Relaxed surfaces of Cs2LaPd5As2 (Cmcm)

Miller indices refer to the conventional cell with roughly a = 6.5 Å, b = 23.2 Å, c = 6.5 Å. A slab's termination, or an adsorbate's site, needn't be the most stable one. Unless it was free, the lattice is the bulk crystal's, which may come from another functional.

A (010) slab (4 As, 4 Cs, 2 La and 10 Pd atoms), relaxed in r2SCAN:
20
Lattice="6.6307 0 0 0 6.6519 0 0 0 25.3892" pbc="T T F"
Cs 0 1.663 8.093
Cs 3.315 4.989 8.222
As 3.315 1.663 10.068
As 0 4.989 10.076
Pd 1.422 0.239 10.917
Pd 5.209 0.239 10.917
Pd 1.422 3.087 10.917
Pd 5.209 3.087 10.917
La 3.315 4.989 12.249
Pd 3.315 1.663 12.695
Pd 0 4.989 12.694
La 0 1.663 13.14
Pd 1.893 3.565 14.473
Pd 4.737 3.565 14.473
Pd 1.893 6.413 14.473
Pd 4.737 6.413 14.473
As 3.315 1.663 15.313
As 0 4.989 15.321
Cs 0 1.663 17.167
Cs 3.315 4.989 17.296

A (111) slab (12 As, 12 Cs, 6 La and 30 Pd atoms), relaxed in r2SCAN with the first 20 atoms held:
60
Lattice="9.3923 0 0 2.3406 11.6569 0 0 0 29.4574" pbc="T T F"
Pd 1.151 5.095 12.79
As 3.503 4.204 12.932
As 8.2 4.188 12.928
Pd 5.855 4.967 13.414
Pd 3.503 6.774 13.46
Pd 8.2 6.775 13.46
Pd 5.848 8.582 13.507
As 8.2 9.344 13.989
As 3.503 9.361 13.992
Pd 10.551 8.453 14.131
Cs 5.859 1.889 14.853
Cs 1.163 1.999 14.875
Pd 3.829 4.558 15.405
Pd 7.889 4.559 15.399
La 10.555 5.895 15.677
La 5.859 6.707 15.844
Pd 3.192 8.045 16.116
Pd 8.525 8.044 16.121
Cs 5.859 10.604 16.645
Cs 10.555 10.714 16.668
Cs 5.837 2.75 7.694
Pd 5.838 6.462 8.314
As 3.546 5.442 8.373
As 8.13 5.444 8.374
Pd 10.536 6.179 8.796
Cs 1.127 2.732 8.902
Pd 10.533 9.414 9.055
Pd 3.436 7.743 9.166
Pd 8.242 7.739 9.171
Pd 5.838 9.218 9.415
As 3.5 10.188 9.413
As 8.171 10.183 9.379
Pd 3.028 5.347 10.776
Pd 8.656 5.354 10.78
La 5.834 6.654 11.079
La 10.544 7.714 11.331
Pd 3.934 9.096 11.58
Pd 7.751 9.1 11.567
Cs 3.534 0.331 11.683
Cs 8.166 0.119 11.776
Pd 5.862 4.09 17.375
As 3.53 3.145 17.523
As 8.226 3.168 17.453
Pd 3.436 5.862 17.783
Pd 8.327 5.81 17.887
Pd 1.184 3.887 18.051
Pd 10.548 7.496 18.432
As 8.192 8.517 18.51
As 3.49 8.485 18.565
Pd 5.84 8.014 19.249
Cs 1.4 1.034 19.883
Cs 5.671 1.163 19.927
Pd 8.332 3.493 19.893
Pd 3.406 4.02 19.892
La 6.062 5.309 19.927
Pd 3.49 6.8 20.413
La 10.385 5.341 20.566
Pd 8.262 7.166 20.555
Cs 10.669 9.414 21.424
Cs 5.693 7.851 22.983

A (111) slab (20 As, 20 Cs, 10 La and 50 Pd atoms), relaxed in r2SCAN with the first 20 atoms held:
100
Lattice="9.3923 0 0 2.3406 11.6569 0 0 0 38.657" pbc="T T F"
Pd 5.863 4.15 17.39
As 3.518 3.242 17.528
As 8.214 3.258 17.532
Pd 1.174 4.021 18.014
Pd 3.518 5.829 18.06
Pd 8.214 5.828 18.06
Pd 10.559 7.636 18.107
As 3.518 8.398 18.589
As 8.214 8.415 18.592
Pd 5.87 7.507 18.73
Cs 1.178 0.943 19.453
Cs 5.874 1.053 19.475
Pd 3.207 3.613 19.999
Pd 8.54 3.612 20.004
La 5.874 4.95 20.277
La 1.178 5.761 20.443
Pd 3.844 7.098 20.721
Pd 7.903 7.099 20.716
Cs 10.57 9.658 21.245
Cs 5.874 9.768 21.267
Cs 5.817 2.789 7.682
As 3.522 5.438 8.439
As 8.112 5.44 8.431
Pd 5.816 6.457 8.383
Pd 10.516 6.214 8.842
Cs 1.098 2.753 8.898
Pd 10.516 9.395 9.115
Pd 3.421 7.748 9.219
Pd 8.216 7.747 9.2
As 8.157 10.181 9.449
Pd 5.818 9.212 9.464
As 3.479 10.186 9.485
Pd 2.95 5.364 10.827
Pd 8.676 5.373 10.822
La 5.817 6.626 11.146
La 10.516 7.736 11.42
Cs 3.521 0.363 11.631
Pd 3.962 9.09 11.641
Pd 7.688 9.088 11.619
Cs 8.149 0.15 11.756
As 3.507 4.198 12.919
As 8.141 4.16 12.89
Pd 1.118 5.011 12.885
Pd 5.836 4.936 13.495
Pd 3.486 6.773 13.512
Pd 8.18 6.773 13.507
Pd 5.831 8.608 13.649
As 8.202 9.42 13.994
As 3.477 9.459 14.012
Pd 10.545 8.541 14.211
Cs 5.831 1.842 14.767
Cs 1.159 1.964 14.773
Pd 7.895 4.538 15.393
Pd 3.807 4.555 15.417
La 10.543 5.924 15.674
La 5.863 6.705 15.857
Pd 3.191 8.078 16.12
Pd 8.524 8.081 16.127
Cs 5.853 10.64 16.645
Cs 10.55 10.77 16.705
As 8.185 2.22 22.01
Pd 1.14 3.189 22.004
As 3.486 2.283 22.115
Pd 5.849 3.03 22.567
Pd 8.234 4.899 22.604
Pd 3.542 4.881 22.679
Pd 5.913 6.707 22.701
As 3.586 7.427 23.247
As 8.278 7.436 23.194
Pd 10.641 6.609 23.43
Cs 8.238 11.564 23.933
Cs 3.572 11.642 24.025
Pd 7.941 2.644 24.406
Pd 3.893 2.496 24.573
La 1.32 4.019 24.859
La 5.813 4.84 24.991
Pd 8.548 6.075 25.285
Pd 3.192 6.356 25.554
Cs 5.892 8.864 25.963
Cs 10.197 8.966 26.117
As 8.333 1.181 26.381
Pd 5.968 2.095 26.494
As 3.589 1.291 26.812
Pd 8.336 3.769 26.901
Pd 3.521 3.902 26.934
Pd 1.197 1.933 27.225
Pd 10.423 5.667 27.412
Pd 5.281 6.125 27.721
As 7.833 6.126 27.729
As 3.035 7.079 28.004
Pd 8.044 1.589 28.788
La 5.901 3.641 28.885
Pd 3.176 2.315 29.209
Cs 3.524 10.859 29.204
Pd 3.086 5.065 29.427
La 9.952 3.65 29.536
Cs 7.635 11.415 29.807
Pd 7.736 5.459 30.152
Cs 10.107 7.643 30.678
Cs 4.858 5.294 32.387

A (151) slab (16 As, 16 Cs, 8 La and 40 Pd atoms), relaxed in r2SCAN with the first 40 atoms held:
80
Lattice="9.3923 0 0 2.3106 16.3769 0 0 0 32.9618" pbc="T T F"
Pd 1.459 2.352 13.42
Pd 5.518 2.356 13.416
Pd 3.477 6.747 14.11
As 1.148 0.07 14.437
As 5.844 0.082 14.449
La 8.185 3.305 14.396
Pd 8.181 6.29 14.554
Cs 8.17 10.023 14.568
Cs 3.473 10.102 14.648
Cs 10.51 13.464 14.738
Pd 3.492 0.899 14.833
Cs 5.814 13.543 14.819
As 1.133 7.119 14.949
As 5.829 7.107 14.937
La 3.488 3.883 14.99
Pd 8.196 0.442 15.277
Pd 0.822 4.837 15.967
Pd 6.155 4.833 15.971
Pd 1.148 1.912 16.331
Pd 5.844 1.911 16.33
Pd 3.147 15.366 16.69
Pd 8.481 15.362 16.694
Pd 8.188 3.38 17.384
As 3.473 13.092 17.724
As 8.17 13.08 17.711
La 5.814 16.316 17.67
Pd 3.5 2.924 17.828
Cs 3.488 6.657 17.842
Cs 8.185 6.735 17.923
Cs 5.829 10.098 18.012
Cs 10.525 10.176 18.093
Pd 10.514 13.909 18.107
As 1.148 3.74 18.211
As 5.844 3.752 18.224
La 8.2 0.517 18.265
Pd 5.825 13.453 18.551
Pd 1.474 1.467 19.245
Pd 5.533 1.471 19.241
Pd 3.473 14.921 19.604
Pd 8.17 14.922 19.605
Cs 8.175 4.973 8.061
Cs 3.472 4.006 8.379
Pd 1.17 5.838 10.528
Pd 5.773 5.829 10.518
La 3.475 7.268 11.096
As 1.161 3.42 11.18
As 5.8 3.415 11.173
Pd 8.174 4.269 11.343
Cs 3.487 0.5 11.391
Cs 8.182 0.562 11.431
La 8.157 7.062 11.726
Pd 3.482 4.208 11.903
Pd 1.287 8.019 12.62
Pd 5.651 8.044 12.622
Pd 1.112 5.15 13.222
Pd 5.854 5.156 13.219
Pd 3.863 11.957 19.876
Pd 7.793 11.959 19.874
Pd 3.509 0.085 20.65
La 10.524 12.986 20.845
As 3.497 9.779 20.993
As 8.156 9.784 20.998
Pd 10.521 16.046 21.102
Cs 8.201 3.394 21.222
Cs 3.503 3.518 21.288
As 1.189 0.389 21.538
As 5.836 0.386 21.529
Pd 5.826 10.587 21.542
La 5.826 13.612 21.529
Pd 10.524 10.24 21.665
Pd 3.059 14.542 22.532
Pd 8.593 14.543 22.531
Pd 3.406 11.66 22.591
Pd 8.247 11.665 22.59
Pd 10.522 12.781 23.784
Pd 5.826 12.297 23.99
As 3.532 13.153 24.516
As 8.12 13.156 24.516
Cs 5.825 16 24.716
Cs 10.522 16.005 24.942

A (131) slab (12 As, 12 Cs, 6 La and 30 Pd atoms), relaxed in r2SCAN with the first 26 atoms held:
60
Lattice="9.3923 0 0 -2.3705 13.416 0 0 0 30.1235" pbc="T T F"
Pd 5.833 9.059 12.368
Pd 1.144 8.725 12.91
Cs 1.148 5.34 13.207
Cs 5.844 5.436 13.265
Pd -1.208 10.406 13.573
Pd 3.488 10.407 13.574
Cs 8.2 1.962 13.881
Cs 3.503 2.057 13.94
Pd 1.136 12.088 14.237
Pd -0.882 7.658 14.64
Pd 3.177 7.661 14.635
Pd 5.84 11.754 14.779
As 3.488 12.64 14.951
As -1.208 12.654 14.96
La 5.844 8.821 15.354
La 1.148 9.526 15.789
As 3.503 5.708 16.192
As 8.2 5.693 16.183
Pd 1.151 6.594 16.365
Pd -1.519 10.69 16.504
Pd 3.814 10.687 16.508
Pd 5.855 6.259 16.907
Cs 5.859 2.874 17.203
Cs 1.163 2.97 17.262
Pd -1.193 7.941 17.57
Pd 3.503 7.94 17.57
As -1.16 10.94 8.357
As 3.432 10.943 8.357
Cs 5.832 7.947 8.701
Pd 1.136 11.892 8.659
Cs 1.138 8.048 8.858
Pd 5.832 11.454 8.985
Pd -1.283 12.835 9.883
Pd 3.555 12.839 9.881
Pd 8.201 1.036 10.414
Pd 3.507 0.73 10.626
Pd -1.622 10.081 10.62
Pd 3.894 10.082 10.619
As 1.176 1.634 10.951
As 5.836 1.639 10.956
La 1.136 11.232 11.369
La 5.831 12.011 11.889
As -1.201 8.189 12.173
As 3.481 8.183 12.164
Pd -0.828 13.228 12.589
Pd 3.097 13.229 12.587
Cs 1.145 12.774 18.131
Cs 5.85 12.832 18.145
Pd 5.85 9.263 18.462
Pd 3.658 5.294 18.669
Pd 8.049 5.295 18.663
Pd 1.157 9.228 18.966
As -1.21 10.129 18.968
As 3.52 10.133 18.975
La 1.157 6.447 19.367
La 5.854 6.502 19.928
Pd -1.203 7.982 20.319
Pd 3.514 7.981 20.318
Cs 5.852 10.249 21.882
Cs 1.156 9.526 22.35

A (201) slab (20 As, 20 Cs, 10 La and 50 Pd atoms), relaxed in r2SCAN with the first 33 atoms held:
100
Lattice="14.8647 0 0 -7.4323 11.4179 0 0 0 30.7753" pbc="T T F"
Pd -1.043 7.489 12.844
Pd -0.436 3.929 13.04
Pd 6.589 7.489 13.243
Cs 1.488 1.204 13.684
As 8.921 3.068 13.684
Pd 8.921 5.71 13.684
La 1.488 6.123 13.684
As 8.921 8.333 13.684
Cs 1.488 10.101 13.684
Pd -3.612 7.489 14.124
Pd 3.413 3.929 14.328
Pd 4.019 7.489 14.523
Pd 11.044 3.929 14.726
Cs 5.944 1.317 15.167
As -1.488 3.085 15.167
La 5.944 5.295 15.167
Pd -1.488 5.708 15.167
As -1.488 8.35 15.167
Cs 5.944 10.214 15.167
Pd 0.844 3.929 15.608
Pd 7.869 7.489 15.811
Pd 8.475 3.929 16.007
Pd 0.635 7.489 16.21
Cs 10.4 1.204 16.651
As 2.967 3.068 16.651
Pd 2.967 5.71 16.651
La 10.4 6.123 16.651
As 2.967 8.333 16.651
Cs -4.465 10.101 16.651
Pd 5.299 7.489 17.092
Pd -2.54 3.929 17.295
Pd -1.934 7.489 17.491
Pd 5.091 3.929 17.694
Cs 9.375 6.213 6.448
Pd 5.92 5.788 8.088
Cs 3.087 9.38 8.096
Pd 0.456 4.259 8.397
Pd 0.652 7.013 8.807
Cs 2.17 0.831 8.944
Pd 8.074 4.369 8.95
As 10.442 3.401 9.221
As -4.2 8.291 9.307
La 2.943 5.25 9.434
Pd 10.42 5.85 9.549
Pd -2.093 4.303 9.6
Cs 7.396 1.278 9.972
Pd 4.937 7.268 10.014
Pd -2.098 7.298 10.092
Pd 5.557 4.198 10.154
As -0.019 3.24 10.585
As 0.003 8.461 10.735
La 7.61 6.401 10.82
Pd 0.075 5.678 11.011
Pd 2.335 7.64 11.019
Pd 9.351 3.882 11.401
Cs 12.048 1.136 11.639
Pd -4.728 7.684 11.619
Pd 2.137 3.826 11.796
As 4.499 3.049 12.134
Cs -2.78 10.346 12.062
La -2.968 5.258 12.216
As 4.435 8.374 12.196
Pd 4.417 5.708 12.358
Pd 6.817 3.899 12.618
As 7.373 2.957 17.975
As 7.432 8.5 18.045
La -0.059 5.266 18.094
Pd 7.455 5.778 18.107
Cs -0.011 1.155 18.319
Cs 0.037 10.322 18.253
Pd 9.579 3.905 18.747
Pd 1.819 7.555 18.788
Pd 2.468 3.839 18.948
Pd -3.085 5.714 19.293
Pd 9.544 7.867 19.306
La 4.412 6.069 19.485
As -2.948 8.606 19.532
As 11.803 3.062 19.612
Cs 4.354 1.174 19.781
Cs 4.259 10.238 20.005
Pd 6.764 3.851 20.141
Pd -0.799 7.439 20.144
Pd 6.853 7.688 20.287
Pd -0.88 3.606 20.736
Pd 1.355 5.597 20.888
La 8.889 5.719 20.966
As 1.509 3.073 21.137
As 1.379 8.153 21.21
Pd -3.378 7.262 21.576
Pd 3.659 4.142 21.695
Pd 11.478 4.451 21.753
Pd 3.442 7.083 22.006
Pd 6.033 5.669 22.077
Cs 9.336 1.941 22.262
Cs -6.116 9.842 22.321
As 5.89 3.256 22.374
La -1.045 5.747 22.383
As 5.673 8.017 22.474
Cs -1.386 10.088 22.669
Cs 4.105 5.37 24.879
